Relaxed surfaces of Ta3C (C2/m)

Miller indices refer to the conventional cell with roughly a = 5.2 Å, b = 3.2 Å, c = 7.5 Å, beta = 103.2°. A slab's termination, or an adsorbate's site, needn't be the most stable one. Unless it was free, the lattice is the bulk crystal's, which may come from another functional.

A (100) slab (4 C and 12 Ta atoms), relaxed in RPBE:
16
Lattice="3.179 0 0 0 7.769 0 0 0 23.3261" pbc="T T F"
Ta 0 4.569 7.559
C 1.589 3.072 7.693
Ta 1.589 6.888 8.285
Ta 0 1.685 8.355
Ta 1.589 3.81 9.908
C 0 2.312 10.386
Ta 0 6.185 10.514
Ta 1.589 0.86 10.906
Ta 0 3.056 12.42
Ta 1.589 5.5 12.812
C 1.589 1.604 12.94
Ta 0 0.106 13.418
Ta 1.589 2.23 14.971
Ta 0 4.796 15.041
C 0 0.843 15.634
Ta 1.589 7.116 15.767

A (100) slab with H added as an adsorbate (8 C, 1 H and 24 Ta atoms), relaxed in RPBE with the first 16 atoms held:
33
Lattice="6.358 0 0 0 7.769 0 0 0 23.3261" pbc="T T F"
Ta 0 4.569 6.309
Ta 3.179 4.569 6.309
C 1.589 3.072 6.443
C 4.768 3.072 6.443
Ta 1.589 6.888 7.035
Ta 4.768 6.888 7.035
Ta 0 1.685 7.105
Ta 3.179 1.685 7.105
Ta 1.589 3.81 8.658
Ta 4.768 3.81 8.658
C 0 2.312 9.136
C 3.179 2.312 9.136
Ta 0 6.185 9.264
Ta 3.179 6.185 9.264
Ta 1.589 0.86 9.656
Ta 4.768 0.86 9.656
Ta 0 3.058 11.165
Ta 3.179 3.062 11.168
Ta 1.586 5.504 11.578
Ta 4.772 5.504 11.578
C 1.589 1.609 11.687
C 4.769 1.609 11.687
Ta 0 0.114 12.182
Ta 3.179 0.117 12.172
Ta 1.592 2.264 13.71
Ta 4.766 2.264 13.71
Ta 0 4.81 13.813
Ta 3.179 4.813 13.803
C 0 0.893 14.396
C 3.179 0.877 14.375
Ta 1.6 7.172 14.543
Ta 4.758 7.172 14.542
H 0 6.119 15.336

A (100) slab with H added as an adsorbate (8 C, 1 H and 24 Ta atoms), relaxed in RPBE with the first 16 atoms held:
33
Lattice="6.358 0 0 0 7.769 0 0 0 23.3261" pbc="T T F"
Ta 0 4.569 6.309
Ta 3.179 4.569 6.309
C 1.589 3.072 6.443
C 4.768 3.072 6.443
Ta 1.589 6.888 7.035
Ta 4.768 6.888 7.035
Ta 0 1.685 7.105
Ta 3.179 1.685 7.105
Ta 1.589 3.81 8.658
Ta 4.768 3.81 8.658
C 0 2.312 9.136
C 3.179 2.312 9.136
Ta 0 6.185 9.264
Ta 3.179 6.185 9.264
Ta 1.589 0.86 9.656
Ta 4.768 0.86 9.656
Ta 0.001 3.053 11.173
Ta 3.178 3.053 11.173
Ta 1.589 5.494 11.565
Ta 4.768 5.491 11.569
C 1.589 1.601 11.685
C 4.768 1.597 11.687
Ta 0.001 0.101 12.166
Ta 3.178 0.101 12.166
Ta 1.589 2.232 13.717
Ta 4.768 2.221 13.716
Ta 0.004 4.773 13.828
Ta 3.175 4.773 13.828
C 0.003 0.839 14.391
C 3.176 0.839 14.391
Ta 1.589 7.129 14.528
Ta 4.768 7.122 14.5
H 4.768 5.215 15.058

A (100) slab with N added as an adsorbate (8 C, 1 N and 24 Ta atoms), relaxed in RPBE with the first 16 atoms held:
33
Lattice="6.358 0 0 0 7.769 0 0 0 23.3261" pbc="T T F"
Ta 0 4.569 6.309
Ta 3.179 4.569 6.309
C 1.589 3.072 6.443
C 4.768 3.072 6.443
Ta 1.589 6.888 7.035
Ta 4.768 6.888 7.035
Ta 0 1.685 7.105
Ta 3.179 1.685 7.105
Ta 1.589 3.81 8.658
Ta 4.768 3.81 8.658
C 0 2.312 9.136
C 3.179 2.312 9.136
Ta 0 6.185 9.264
Ta 3.179 6.185 9.264
Ta 1.589 0.86 9.656
Ta 4.768 0.86 9.656
Ta 0.01 3.046 11.189
Ta 3.169 3.046 11.189
Ta 1.589 5.494 11.531
Ta 4.768 5.487 11.556
C 1.589 1.569 11.707
C 4.768 1.585 11.676
Ta 0.003 0.079 12.162
Ta 3.176 0.079 12.162
Ta 4.768 2.173 13.691
Ta 1.589 2.173 13.8
Ta 3.195 4.717 13.858
Ta 6.342 4.717 13.858
C 0.006 0.778 14.378
C 3.173 0.778 14.378
Ta 1.589 7.073 14.501
Ta 4.768 7.099 14.559
N 1.589 4.016 14.818

A (100) slab with N added as an adsorbate (8 C, 1 N and 24 Ta atoms), relaxed in RPBE with the first 16 atoms held:
33
Lattice="6.358 0 0 0 7.769 0 0 0 23.3261" pbc="T T F"
Ta 0 4.569 6.309
Ta 3.179 4.569 6.309
C 1.589 3.072 6.443
C 4.768 3.072 6.443
Ta 1.589 6.888 7.035
Ta 4.768 6.888 7.035
Ta 0 1.685 7.105
Ta 3.179 1.685 7.105
Ta 1.589 3.81 8.658
Ta 4.768 3.81 8.658
C 0 2.312 9.136
C 3.179 2.312 9.136
Ta 0 6.185 9.264
Ta 3.179 6.185 9.264
Ta 1.589 0.86 9.656
Ta 4.768 0.86 9.656
Ta 3.181 3.065 11.169
Ta 6.356 3.065 11.169
Ta 1.589 5.512 11.551
Ta 4.768 5.505 11.559
C 1.589 1.591 11.68
C 4.768 1.602 11.683
Ta 3.182 0.109 12.202
Ta 6.355 0.109 12.202
Ta 1.589 2.2 13.69
Ta 4.768 2.269 13.715
Ta 3.222 4.842 13.868
Ta 6.315 4.842 13.868
C 3.191 0.897 14.423
C 6.346 0.897 14.423
Ta 4.768 7.181 14.5
Ta 1.589 7.198 14.674
N 1.589 5.175 14.992
